Relaxed structures from a DFT study of interstitial H in amorphous In-Ga oxide (In:Ga = 2:1)

They can include metastable forms and reference structures, such as a clean host or a free molecule. Learned potentials proposed many of the starting structures, and made any amorphous part.

A periodic cell (Ga24HIn48O108, charge +1), relaxed in r2SCAN:
181
Lattice="13.2072 0 0 0 13.2072 0 0 0 13.2072" pbc="T T T"
Ga 12.619 7.617 0.026
O 4.535 12.035 0.098
O 12.792 0.744 0.184
O 4.833 7.739 0.233
Ga 1.417 0.309 0.309
O 12.938 3.737 0.344
O 0.735 8.902 0.322
O 9.834 11.427 0.334
In 5.414 5.725 0.415
In 1.651 5.126 0.515
O 3.794 4.253 0.661
Ga 11.414 4.683 0.844
O 6.649 9.823 0.91
In 7.912 11.432 1.174
In 11.34 12.745 1.221
O 9.715 0.805 1.404
In 7.076 2.862 1.421
O 12.113 6.346 1.422
Ga 3.547 11.283 1.389
O 2.345 6.877 1.489
O 1.787 11.992 1.47
O 5.263 1.782 1.728
O 6.811 4.863 1.665
In 0.239 10.462 1.684
O 8.768 7.448 1.789
O 3.542 9.499 1.847
O 1.732 1.383 1.955
In 13.133 2.627 2.31
In 3.38 2.935 2.272
In 5.545 8.853 2.267
O 1.466 4.108 2.381
O 11.213 3.76 2.482
O 7.157 12.718 2.643
O 12.072 11.535 2.725
Ga 9.327 8.838 2.872
O 8.912 10.557 2.854
O 11.951 1.084 3.011
O 5.71 6.957 3.016
In 7.741 6.143 3.068
Ga 11.601 6.745 3.099
O 3.966 12.164 3.057
Ga 2.353 0.068 3.199
In 9.989 1.881 3.195
O 8.101 2.739 3.193
In 2.455 8.211 3.208
O 0.654 9.152 3.187
O 11.094 8.494 3.282
In 5.566 0.559 3.46
O 3.529 1.407 3.898
O 3.689 4.171 3.976
O 6.172 9.886 4.014
O 10.105 5.94 4.072
In 1.506 5.165 4.201
O 12.812 6.143 4.325
In 8.167 11.86 4.307
O 8.417 8.04 4.398
O 1.11 12.78 4.445
O 9.751 0.038 4.513
In 12.109 12.751 4.475
In 4.859 5.866 4.579
O 2.903 6.732 4.606
O 0.059 3.39 4.675
In 12.512 9.287 4.716
O 3.279 9.555 4.698
In 11.398 4.38 4.884
O 7.022 5.256 4.866
In 4.691 11.097 4.94
O 5.951 2.076 4.973
O 9.963 2.872 5.23
O 6.342 12.635 5.243
In 7.775 3.192 5.251
Ga 9.817 7.264 5.384
Ga 7.066 9.035 5.401
O 11.685 10.963 5.484
In 3.995 2.783 5.567
O 0.811 8.355 5.919
O 8.32 10.364 5.948
O 11.2 8.213 6.1
Ga 2.486 9.03 6.226
O 3.744 12.576 6.188
In 1.852 0.152 6.261
O 12.049 0.568 6.33
O 6.286 7.588 6.261
O 2.155 2.194 6.427
Ga 0.72 3.304 6.408
O 1.336 5.084 6.404
Ga 6.194 0.848 6.544
In 9.942 0.828 6.467
O 4.462 4.851 6.453
Ga 7.253 5.982 6.737
O 7.944 1.521 6.83
O 5.549 10.289 6.814
O 11.686 5.271 6.88
O 8.982 6.587 6.851
In 12.925 6.97 6.984
In 10.482 10.339 7.034
O 7.459 4.103 7.191
O 4.923 2.069 7.388
In 2.887 6.017 7.398
O 3.594 8.022 7.432
O 2.171 10.467 7.368
In 7.424 11.318 7.728
O 9.474 12.146 7.66
O 12.864 2.922 7.828
In 4.106 11.509 7.955
O 5.996 12.851 8.068
O 0.996 12.967 8.099
In 5.417 4.174 8.243
In 5.609 8.45 8.248
O 12.348 10.21 8.19
Ga 0.675 11.165 8.343
In 12.46 0.969 8.394
O 10.31 1.631 8.43
Ga 11.82 4.288 8.478
O 6.506 6.149 8.494
O 1.364 7.148 8.501
In 9.969 6.766 8.636
O 10.006 8.96 8.622
In 8.468 2.829 8.663
O 7.34 9.46 8.693
O 11.961 7.277 8.925
O 10.076 4.533 9.072
O 3.803 5.328 9.108
In 2.492 8.847 9.252
In 5.033 1.158 9.365
O 4.258 9.959 9.384
O 6.327 2.849 9.533
Ga 11.744 9.146 9.607
O 3.488 12.725 9.635
O 11.896 12.762 9.83
In 9.798 13.184 9.777
O 12.913 4.829 9.864
O 1.44 10.514 9.865
O 8.256 11.787 10.021
In 8.753 9.707 10.169
O 3.557 2.397 10.277
O 8.294 1.46 10.352
In 0.432 6.718 10.356
O 5.516 7.656 10.408
O 0.198 1.671 10.541
In 7.08 6.102 10.542
Ga 4.076 6.435 10.549
In 2.162 0.862 10.601
O 9.242 6.607 10.603
O 8.036 4.245 10.811
O 10.726 10.256 10.782
O 2.619 7.478 11.01
O 12.955 8.652 10.971
O 5.576 0.09 11.098
Ga 9.82 4.697 11.068
In 4.152 11.281 11.181
Ga 7.164 2.661 11.311
O 11.063 3.29 11.323
Ga 7.02 12.19 11.294
O 6.112 10.589 11.356
Ga 12.446 0.257 11.521
H 10.724 2.381 11.463
In 0.049 3.548 11.458
O 4.888 5.158 11.586
O 1.026 12.605 11.743
O 10.527 0.6 11.783
Ga 3.832 3.533 11.815
In 0.744 10.421 11.789
O 2.044 4.153 11.876
O 8.466 9.064 12.079
O 5.563 2.698 12.33
In 6.359 8.746 12.296
O 2.804 10.189 12.334
O 0.278 6.24 12.388
O 7.149 6.666 12.569
Ga 10.755 10.181 12.607
O 2.844 1.181 12.666
O 10.181 5.333 12.84
Ga 9.079 0.876 12.898
O 8.181 2.486 12.943
In 9.196 7.238 12.9
O 7.596 12.925 12.873
In 4.932 0.815 13.019
O 12.389 11.072 13.079
In 2.807 8.269 13.166
O 10.972 8.425 13.188

A periodic cell (Ga24HIn48O108, charge +1), relaxed in HSE06:
181
Lattice="13.2072 0 0 0 13.2072 0 0 0 13.2072" pbc="T T T"
Ga 12.627 7.613 0.035
O 4.51 12.048 0.095
O 12.783 0.724 0.188
O 4.833 7.739 0.217
Ga 1.404 0.295 0.313
O 12.944 3.744 0.338
O 0.733 8.905 0.33
In 5.404 5.725 0.391
O 9.849 11.391 0.366
In 1.666 5.125 0.521
O 3.793 4.265 0.685
Ga 11.418 4.685 0.833
O 6.673 9.795 0.915
In 7.921 11.411 1.184
In 11.334 12.738 1.216
O 9.728 0.803 1.413
In 7.063 2.88 1.434
O 12.106 6.347 1.42
Ga 3.548 11.296 1.404
O 2.339 6.895 1.463
O 1.786 11.986 1.469
O 5.269 1.776 1.716
O 6.78 4.875 1.666
In 0.24 10.466 1.686
O 8.777 7.432 1.8
O 3.559 9.507 1.847
O 1.726 1.384 1.955
In 13.128 2.634 2.306
In 3.376 2.936 2.27
In 5.546 8.861 2.27
O 1.463 4.107 2.387
O 11.221 3.756 2.462
O 7.138 12.688 2.644
O 12.09 11.562 2.715
Ga 9.341 8.822 2.881
O 8.887 10.531 2.871
O 11.951 1.104 3.033
O 5.709 6.984 3.049
In 7.708 6.159 3.061
Ga 11.605 6.727 3.103
O 3.955 12.167 3.068
Ga 2.349 0.081 3.204
In 9.995 1.889 3.196
O 8.107 2.743 3.182
In 2.45 8.222 3.192
O 0.667 9.184 3.203
O 11.106 8.479 3.284
In 5.563 0.553 3.45
O 3.539 1.41 3.884
O 3.692 4.15 3.976
O 6.148 9.867 4.03
O 10.133 5.93 4.09
In 1.494 5.161 4.205
O 12.824 6.137 4.315
In 8.158 11.864 4.301
O 8.438 8.027 4.407
O 9.73 0.039 4.507
O 2.899 6.718 4.543
O 1.107 12.809 4.454
In 12.107 12.751 4.471
In 4.838 5.837 4.55
O 0.057 3.405 4.7
In 12.514 9.271 4.722
O 3.275 9.546 4.705
In 11.405 4.377 4.906
O 7.016 5.274 4.862
O 5.952 2.075 4.96
In 4.685 11.086 4.957
O 9.958 2.883 5.211
In 7.774 3.194 5.233
O 6.323 12.638 5.232
Ga 9.833 7.246 5.395
Ga 7.093 9.029 5.385
O 11.679 10.948 5.468
In 4.002 2.779 5.561
O 0.81 8.351 5.93
O 8.299 10.382 5.935
O 11.209 8.206 6.101
Ga 2.488 9.02 6.23
O 3.724 12.551 6.202
In 1.862 0.159 6.259
O 12.004 0.549 6.323
O 6.347 7.628 6.325
O 2.159 2.192 6.407
Ga 0.734 3.313 6.424
O 4.47 4.862 6.442
O 1.377 5.076 6.404
In 9.915 0.809 6.457
Ga 6.192 0.851 6.534
Ga 7.269 5.986 6.743
O 7.938 1.52 6.81
O 5.521 10.315 6.84
O 11.735 5.264 6.89
O 9.01 6.561 6.862
In 12.926 6.984 7.004
In 10.491 10.359 7.039
O 7.476 4.092 7.164
O 4.924 2.07 7.377
In 2.897 6.012 7.415
O 3.596 8.011 7.435
O 2.176 10.443 7.384
In 7.413 11.329 7.711
O 9.454 12.136 7.652
O 12.874 2.911 7.84
In 4.099 11.515 7.972
O 5.994 12.862 8.063
O 0.967 12.951 8.063
In 5.433 4.178 8.221
In 5.613 8.495 8.246
O 12.338 10.227 8.197
Ga 0.682 11.153 8.333
In 12.437 0.957 8.361
O 10.29 1.625 8.404
Ga 11.838 4.288 8.491
O 6.53 6.099 8.501
O 1.366 7.146 8.51
In 8.465 2.83 8.638
In 9.975 6.771 8.646
O 10.005 8.969 8.617
O 7.329 9.512 8.714
O 11.958 7.284 8.927
O 10.092 4.529 9.074
O 3.821 5.318 9.102
In 2.49 8.849 9.252
In 5.036 1.164 9.365
O 4.246 9.961 9.391
O 6.321 2.856 9.516
Ga 11.744 9.151 9.607
O 3.494 12.72 9.661
In 9.781 0.018 9.792
O 11.866 12.812 9.829
O 12.927 4.835 9.875
O 1.422 10.499 9.86
O 8.272 11.81 10.051
In 8.766 9.739 10.16
O 8.3 1.502 10.327
O 3.545 2.376 10.271
In 0.432 6.727 10.361
O 5.54 7.651 10.377
In 7.101 6.109 10.533
Ga 4.096 6.444 10.527
In 2.16 0.855 10.622
O 0.215 1.679 10.567
O 9.245 6.592 10.592
O 8.028 4.253 10.832
O 10.731 10.245 10.791
O 2.64 7.483 10.992
O 12.958 8.652 10.963
O 5.6 0.114 11.102
Ga 9.815 4.691 11.066
In 4.145 11.27 11.192
Ga 7.151 2.668 11.301
O 11.069 3.3 11.335
Ga 7.014 12.182 11.308
O 6.093 10.593 11.382
Ga 12.44 0.28 11.517
H 10.731 2.394 11.481
In 0.061 3.553 11.461
O 4.865 5.168 11.589
O 1.006 12.602 11.738
O 10.513 0.621 11.797
Ga 3.83 3.539 11.782
In 0.741 10.419 11.786
O 2.049 4.137 11.897
O 8.455 9.031 12.037
O 5.533 2.699 12.303
In 6.366 8.741 12.294
O 2.792 10.176 12.316
O 0.302 6.253 12.39
O 7.146 6.663 12.559
Ga 10.773 10.169 12.613
O 2.829 1.159 12.67
O 10.176 5.334 12.838
Ga 9.069 0.874 12.92
In 9.19 7.232 12.901
O 7.627 12.885 12.88
In 4.91 0.826 13.006
O 8.128 2.455 12.953
O 12.398 11.053 13.084
In 2.809 8.271 13.153
O 10.973 8.406 13.169

A periodic cell (Ga24In48O108), relaxed in r2SCAN:
180
Lattice="13.2072 0 0 0 13.2072 0 0 0 13.2072" pbc="T T T"
O 4.33 12.01 0.016
O 12.918 0.833 0.105
Ga 12.599 7.663 0.057
Ga 1.522 0.362 0.281
O 4.8 7.686 0.274
O 12.928 3.809 0.395
In 5.431 5.68 0.397
O 0.697 8.968 0.353
O 9.758 11.417 0.372
In 1.644 5.107 0.509
O 3.789 4.229 0.666
Ga 11.374 4.737 0.821
In 11.244 12.849 0.948
O 6.491 9.903 0.96
O 9.953 1.246 1.087
In 7.844 11.483 1.174
In 7.123 2.816 1.421
O 12.039 6.396 1.422
Ga 3.529 11.261 1.416
O 2.266 6.88 1.51
O 1.783 12.019 1.467
O 5.295 1.767 1.74
O 6.793 4.832 1.695
In 0.152 10.566 1.654
O 8.752 7.437 1.807
O 3.492 9.477 1.839
O 1.781 1.409 1.943
In 13.137 2.656 2.279
In 3.41 2.915 2.275
In 5.491 8.824 2.312
O 1.479 4.106 2.393
O 11.188 3.854 2.48
O 11.968 11.717 2.555
O 7.248 12.819 2.685
Ga 9.29 8.841 2.891
O 8.825 10.542 2.856
O 3.986 12.152 3.043
O 11.962 1.201 3.071
In 10.008 1.934 3.108
In 7.723 6.124 3.089
Ga 11.536 6.731 3.112
O 5.711 6.944 3.065
Ga 2.359 0.065 3.169
O 8.113 2.732 3.214
In 2.373 8.234 3.212
O 0.637 9.304 3.197
O 11.064 8.497 3.287
In 5.591 0.568 3.479
O 3.546 1.381 3.916
O 3.696 4.149 3.986
O 6.15 9.874 4.031
O 10.063 5.936 4.104
In 1.482 5.167 4.202
O 12.78 6.155 4.323
In 8.186 11.868 4.328
O 8.393 8.051 4.432
O 1.092 12.773 4.392
In 12.069 12.769 4.395
O 9.762 0.063 4.48
In 4.834 5.85 4.598
O 2.877 6.726 4.571
O 0.057 3.422 4.694
In 12.496 9.252 4.729
O 3.279 9.527 4.702
In 11.388 4.384 4.904
O 7.014 5.234 4.9
In 4.682 11.091 4.937
O 5.968 2.076 5.007
O 9.969 2.876 5.248
O 6.338 12.626 5.237
In 7.8 3.182 5.278
Ga 9.781 7.266 5.413
Ga 7.032 9.057 5.446
O 11.63 10.96 5.394
In 4.004 2.772 5.582
O 0.81 8.323 5.907
O 8.309 10.383 5.976
O 11.201 8.18 6.1
In 1.848 0.138 6.202
Ga 2.479 9.014 6.235
O 3.753 12.586 6.165
O 12.051 0.553 6.301
O 6.279 7.583 6.29
O 2.152 2.185 6.42
Ga 0.724 3.305 6.416
O 1.329 5.088 6.418
Ga 6.216 0.826 6.547
In 9.96 0.827 6.455
O 4.472 4.826 6.472
Ga 7.229 5.956 6.755
O 5.545 10.263 6.805
O 7.966 1.488 6.854
O 11.669 5.261 6.931
O 8.969 6.545 6.872
In 12.914 6.968 7.01
In 10.491 10.362 7.011
O 7.51 4.072 7.234
O 2.16 10.487 7.312
O 4.947 2.065 7.415
In 2.889 5.975 7.435
O 3.551 7.991 7.453
O 9.494 12.148 7.689
O 12.866 2.934 7.843
In 7.451 11.296 7.806
In 4.08 11.491 7.925
O 6.009 12.822 8.046
O 1.007 12.958 8.031
O 12.375 10.16 8.124
In 5.442 4.102 8.284
In 5.565 8.441 8.256
Ga 0.669 11.168 8.309
In 12.485 0.957 8.359
O 10.318 1.576 8.467
Ga 11.853 4.308 8.532
O 6.436 6.088 8.482
O 1.335 7.09 8.535
O 10.022 8.992 8.553
In 8.53 2.781 8.699
In 9.938 6.784 8.655
O 7.316 9.42 8.703
O 11.936 7.234 8.958
O 3.792 5.229 9.12
O 10.135 4.547 9.246
In 2.468 8.799 9.32
O 4.224 9.938 9.346
In 5.051 1.103 9.362
O 6.471 2.723 9.533
Ga 11.736 9.148 9.576
O 3.46 12.718 9.577
O 12.002 12.667 9.731
O 1.415 10.499 9.824
In 9.885 13.03 9.825
O 12.836 4.754 10.023
O 8.257 11.736 10.075
O 3.62 2.413 10.239
In 8.722 9.503 10.199
In 0.401 6.666 10.402
O 8.968 7.134 10.445
O 5.437 7.62 10.401
O 0.227 1.625 10.474
In 7.069 6.188 10.512
In 2.228 0.895 10.598
O 8.593 1.576 10.639
Ga 4.054 6.336 10.563
O 10.671 10.224 10.747
O 8.05 4.352 10.783
O 12.954 8.644 10.937
O 2.587 7.372 11.012
O 5.564 13.18 11.015
In 4.131 11.267 11.141
Ga 9.865 4.446 11.179
Ga 7.187 2.734 11.35
O 6.077 10.523 11.331
Ga 7.037 12.115 11.385
Ga 12.563 0.162 11.451
In 13.153 3.385 11.562
O 4.867 5.074 11.608
O 10.917 3.054 11.745
O 1.142 12.587 11.732
O 10.698 0.226 11.834
In 0.738 10.4 11.765
Ga 3.798 3.403 11.908
O 1.983 4.025 11.922
O 8.439 9.208 12.234
O 2.792 10.037 12.173
O 5.596 2.626 12.337
In 6.313 8.764 12.374
Ga 9.732 1.717 12.46
O 0.31 6.306 12.45
O 2.968 1.251 12.645
O 7.133 6.703 12.573
Ga 10.668 10.22 12.579
O 10.233 5.466 12.716
O 8.24 2.77 12.936
In 9.163 7.316 12.894
In 5.163 0.675 13.034
O 12.346 11.127 12.969
O 7.221 12.938 13.005
In 2.769 8.228 13.173
O 10.957 8.471 13.169

A periodic cell (Ga24In48O108), relaxed in HSE06:
180
Lattice="13.2072 0 0 0 13.2072 0 0 0 13.2072" pbc="T T T"
O 4.348 11.99 0.048
Ga 12.606 7.655 0.056
O 12.934 0.873 0.218
O 4.798 7.687 0.248
Ga 1.523 0.309 0.299
O 12.931 3.843 0.322
In 5.425 5.691 0.375
O 0.686 8.97 0.356
O 9.73 11.38 0.37
In 1.656 5.105 0.513
O 3.805 4.224 0.677
Ga 11.371 4.742 0.787
In 11.212 12.802 0.913
O 6.541 9.838 0.99
O 10 1.244 1.108
In 7.827 11.462 1.19
In 7.1 2.836 1.432
O 12.036 6.391 1.404
Ga 3.514 11.251 1.435
O 2.259 6.888 1.471
O 1.768 11.972 1.463
O 5.296 1.758 1.741
O 6.775 4.85 1.683
In 0.132 10.552 1.666
O 8.755 7.422 1.816
O 1.826 1.36 1.946
O 3.502 9.462 1.851
In 13.107 2.533 2.049
In 3.39 2.891 2.261
In 5.48 8.831 2.338
O 11.196 3.824 2.403
O 1.439 4.033 2.354
O 11.984 11.762 2.541
O 7.203 12.772 2.698
Ga 9.305 8.829 2.894
O 8.811 10.523 2.873
In 10.028 1.961 3.107
In 7.695 6.137 3.082
Ga 11.546 6.71 3.099
O 5.701 6.958 3.092
O 3.965 12.135 3.066
Ga 2.367 0.054 3.204
O 11.984 1.273 3.174
O 8.115 2.726 3.198
In 2.351 8.223 3.199
O 0.628 9.303 3.208
O 11.075 8.476 3.281
In 5.578 0.561 3.486
O 3.556 1.367 3.936
O 3.672 4.109 3.971
O 10.098 5.906 4.099
O 6.131 9.849 4.066
In 1.451 5.103 4.174
O 12.799 6.135 4.289
In 8.176 11.872 4.325
O 8.428 8.031 4.436
O 1.09 12.787 4.42
In 12.062 12.776 4.392
O 9.74 0.062 4.473
In 4.793 5.802 4.548
O 2.848 6.673 4.484
In 12.491 9.231 4.74
O 3.277 9.505 4.706
O 0.089 3.454 4.784
In 11.421 4.359 4.902
O 7.001 5.252 4.89
O 5.966 2.08 5.001
In 4.675 11.075 4.972
O 9.963 2.892 5.222
O 6.315 12.63 5.242
In 7.799 3.187 5.252
Ga 9.816 7.223 5.407
Ga 7.09 9.039 5.426
O 11.617 10.943 5.374
In 4.008 2.768 5.581
O 0.814 8.324 5.917
O 8.291 10.405 5.969
O 11.229 8.138 6.09
In 1.856 0.18 6.207
Ga 2.482 9.007 6.242
O 3.718 12.559 6.188
O 11.993 0.524 6.303
In 9.927 0.828 6.434
O 2.168 2.21 6.45
O 4.472 4.835 6.447
O 6.358 7.635 6.369
Ga 6.21 0.836 6.545
Ga 0.755 3.355 6.488
O 1.352 5.132 6.455
O 7.955 1.49 6.833
Ga 7.244 5.958 6.756
O 11.705 5.247 6.928
O 8.998 6.512 6.865
O 5.502 10.309 6.855
In 12.944 6.949 7.008
In 10.494 10.415 7.016
O 7.526 4.056 7.197
O 4.949 2.074 7.418
O 3.57 7.991 7.449
O 2.17 10.448 7.356
In 2.917 5.989 7.452
O 9.46 12.162 7.687
In 7.434 11.32 7.789
O 12.879 2.927 7.888
In 4.063 11.511 7.958
O 0.974 12.954 7.999
O 12.358 10.216 8.133
O 6.005 12.848 8.054
In 12.451 0.95 8.315
In 5.457 4.095 8.258
In 5.566 8.507 8.255
Ga 0.684 11.168 8.304
O 10.285 1.599 8.432
Ga 11.848 4.313 8.533
O 6.462 6.013 8.48
O 1.354 7.122 8.546
O 10.025 9.019 8.522
In 9.955 6.813 8.634
In 8.514 2.782 8.669
O 7.305 9.488 8.729
O 11.944 7.259 8.934
O 3.811 5.217 9.112
O 10.143 4.564 9.251
In 2.463 8.828 9.321
In 5.054 1.11 9.379
O 4.21 9.956 9.374
O 6.48 2.724 9.526
Ga 11.74 9.162 9.556
O 3.447 12.722 9.614
O 11.943 12.759 9.739
O 1.391 10.511 9.839
In 9.85 13.094 9.838
O 12.855 4.793 9.998
O 8.278 11.759 10.116
In 8.737 9.519 10.183
O 3.623 2.397 10.261
O 5.463 7.611 10.345
In 0.407 6.703 10.392
O 8.962 7.154 10.394
O 0.255 1.652 10.52
In 7.093 6.198 10.485
Ga 4.075 6.351 10.535
In 2.232 0.894 10.642
O 8.616 1.605 10.628
O 10.676 10.203 10.745
O 8.045 4.36 10.81
O 12.957 8.659 10.919
O 2.62 7.396 10.996
O 5.566 13.168 11.019
Ga 9.863 4.446 11.165
In 4.134 11.259 11.172
Ga 7.198 2.735 11.349
Ga 12.547 0.227 11.45
O 6.066 10.512 11.369
Ga 7.031 12.099 11.401
In 13.196 3.444 11.515
O 4.86 5.092 11.607
O 10.919 3.073 11.756
In 0.713 10.405 11.775
O 1.059 12.601 11.754
O 10.714 0.249 11.884
Ga 3.829 3.433 11.891
O 2.013 4.024 11.937
O 8.452 9.185 12.207
O 2.764 10.057 12.187
O 5.594 2.611 12.322
O 0.334 6.322 12.43
In 6.335 8.757 12.389
Ga 9.757 1.751 12.501
O 7.135 6.709 12.549
Ga 10.648 10.189 12.574
O 2.963 1.173 12.654
O 10.223 5.477 12.694
In 9.158 7.309 12.901
In 5.163 0.662 13.036
O 8.219 2.726 12.956
O 12.319 11.098 12.992
O 7.198 12.905 13.026
In 2.769 8.235 13.155
O 10.956 8.446 13.155

A periodic cell (Ga24HIn48O108, charge +1), relaxed in r2SCAN:
181
Lattice="13.2072 0 0 0 13.2072 0 0 0 13.2072" pbc="T T T"
Ga 12.613 7.627 0.063
O 4.495 12.051 0.066
O 12.81 0.76 0.16
Ga 1.439 0.328 0.306
O 12.967 3.763 0.347
O 4.816 7.733 0.251
O 0.723 8.917 0.338
In 5.426 5.732 0.425
O 9.853 11.466 0.376
In 1.667 5.13 0.528
O 3.805 4.259 0.678
Ga 11.424 4.696 0.809
O 6.525 9.895 0.945
In 7.914 11.401 1.171
In 11.358 12.778 1.222
O 9.738 0.845 1.393
In 7.088 2.856 1.408
O 12.07 6.353 1.427
Ga 3.555 11.275 1.379
O 2.326 6.882 1.516
O 1.797 12.008 1.473
O 6.85 4.863 1.639
O 5.274 1.777 1.719
In 0.239 10.487 1.679
O 8.78 7.43 1.793
O 3.519 9.497 1.86
O 1.734 1.395 1.954
In 13.134 2.652 2.322
In 3.387 2.933 2.28
In 5.514 8.839 2.308
O 11.196 3.768 2.436
O 1.47 4.115 2.4
O 7.189 12.73 2.632
O 12.078 11.559 2.722
Ga 9.321 8.819 2.889
O 8.893 10.534 2.86
O 11.96 1.103 3.013
O 5.704 6.93 3.011
O 3.979 12.159 3.047
In 7.741 6.133 3.077
Ga 11.571 6.722 3.115
Ga 2.36 0.065 3.188
In 9.995 1.902 3.189
O 8.101 2.746 3.191
In 2.434 8.218 3.228
O 0.65 9.182 3.192
O 11.09 8.481 3.285
In 5.578 0.55 3.445
O 3.535 1.401 3.894
O 3.692 4.168 3.985
O 6.169 9.874 4.033
O 10.087 5.927 4.1
In 1.5 5.168 4.218
O 12.794 6.129 4.331
In 8.178 11.864 4.307
O 8.41 8.04 4.421
O 1.121 12.783 4.446
O 9.768 0.043 4.508
In 12.123 12.763 4.473
In 4.851 5.864 4.594
O 2.897 6.732 4.617
O 0.04 3.389 4.693
In 12.504 9.28 4.716
O 3.28 9.554 4.71
In 11.394 4.393 4.94
O 7.012 5.252 4.879
In 4.694 11.099 4.942
O 5.947 2.068 4.973
O 9.963 2.874 5.234
In 7.767 3.188 5.244
O 6.336 12.63 5.218
Ga 9.804 7.264 5.41
Ga 7.061 9.055 5.439
O 11.686 10.969 5.469
In 3.997 2.776 5.572
O 0.81 8.353 5.922
O 8.324 10.388 5.968
O 11.209 8.199 6.097
Ga 2.478 9.04 6.237
O 3.768 12.595 6.194
In 1.864 0.147 6.263
O 12.071 0.577 6.337
O 6.286 7.587 6.274
O 2.153 2.195 6.431
Ga 0.714 3.3 6.424
O 1.323 5.081 6.414
Ga 6.185 0.821 6.529
In 9.963 0.836 6.458
O 4.448 4.844 6.465
Ga 7.247 5.976 6.749
O 7.942 1.493 6.808
O 5.565 10.281 6.817
O 11.668 5.285 6.93
O 8.981 6.567 6.873
In 12.901 7.001 7.017
In 10.505 10.383 7.038
O 7.485 4.087 7.193
O 4.94 2.066 7.399
In 2.869 6.018 7.409
O 3.574 8.023 7.443
O 2.178 10.498 7.354
O 9.497 12.185 7.669
In 7.464 11.297 7.796
O 12.852 2.949 7.852
In 4.126 11.507 7.952
O 6.021 12.841 8.067
O 1.016 12.993 8.114
O 12.388 10.223 8.186
In 5.393 4.175 8.26
In 5.592 8.448 8.256
In 12.469 0.986 8.405
O 10.309 1.649 8.43
Ga 0.703 11.189 8.358
Ga 11.841 4.334 8.534
O 6.461 6.113 8.486
O 1.343 7.147 8.516
In 8.42 2.751 8.61
O 10.034 9.021 8.57
In 9.937 6.816 8.67
O 7.338 9.423 8.709
O 11.941 7.277 8.967
O 3.768 5.315 9.124
O 10.131 4.635 9.244
In 2.479 8.843 9.268
In 5.063 1.153 9.369
O 4.249 9.956 9.376
O 6.355 2.871 9.542
Ga 11.747 9.172 9.599
O 3.518 12.729 9.636
O 11.909 12.751 9.821
In 9.801 13.142 9.769
O 12.938 4.816 9.93
O 1.486 10.55 9.877
O 8.27 11.719 10.02
In 8.744 9.522 10.216
O 3.589 2.401 10.278
O 8.325 1.486 10.351
In 0.429 6.725 10.389
O 5.48 7.661 10.405
O 0.221 1.647 10.528
In 7.065 6.16 10.532
O 8.966 7.131 10.475
In 2.189 0.862 10.592
Ga 4.06 6.428 10.559
O 10.696 10.223 10.788
O 8.049 4.326 10.898
O 12.988 8.682 10.94
O 2.605 7.474 11.02
O 5.625 0.099 11.091
Ga 9.863 4.442 11.145
In 4.127 11.268 11.176
Ga 7.182 2.691 11.312
O 6.081 10.573 11.349
Ga 7.032 12.143 11.285
O 11.102 3.112 11.434
Ga 12.472 0.214 11.517
H 10.796 2.172 11.53
In 0.096 3.499 11.481
O 4.893 5.163 11.597
O 1.062 12.604 11.749
O 10.528 0.545 11.78
Ga 3.849 3.532 11.828
In 0.746 10.421 11.792
O 2.067 4.158 11.887
O 5.588 2.709 12.34
In 6.346 8.775 12.349
O 8.469 9.23 12.257
O 2.8 10.175 12.35
O 0.305 6.276 12.427
O 7.144 6.721 12.582
Ga 10.716 10.203 12.614
O 2.859 1.215 12.66
O 10.255 5.387 12.713
Ga 9.076 0.841 12.9
O 8.21 2.478 12.931
In 9.182 7.29 12.873
O 7.599 12.896 12.866
In 4.952 0.816 13.002
O 12.381 11.093 13.058
In 2.791 8.26 13.185
O 10.973 8.435 13.174
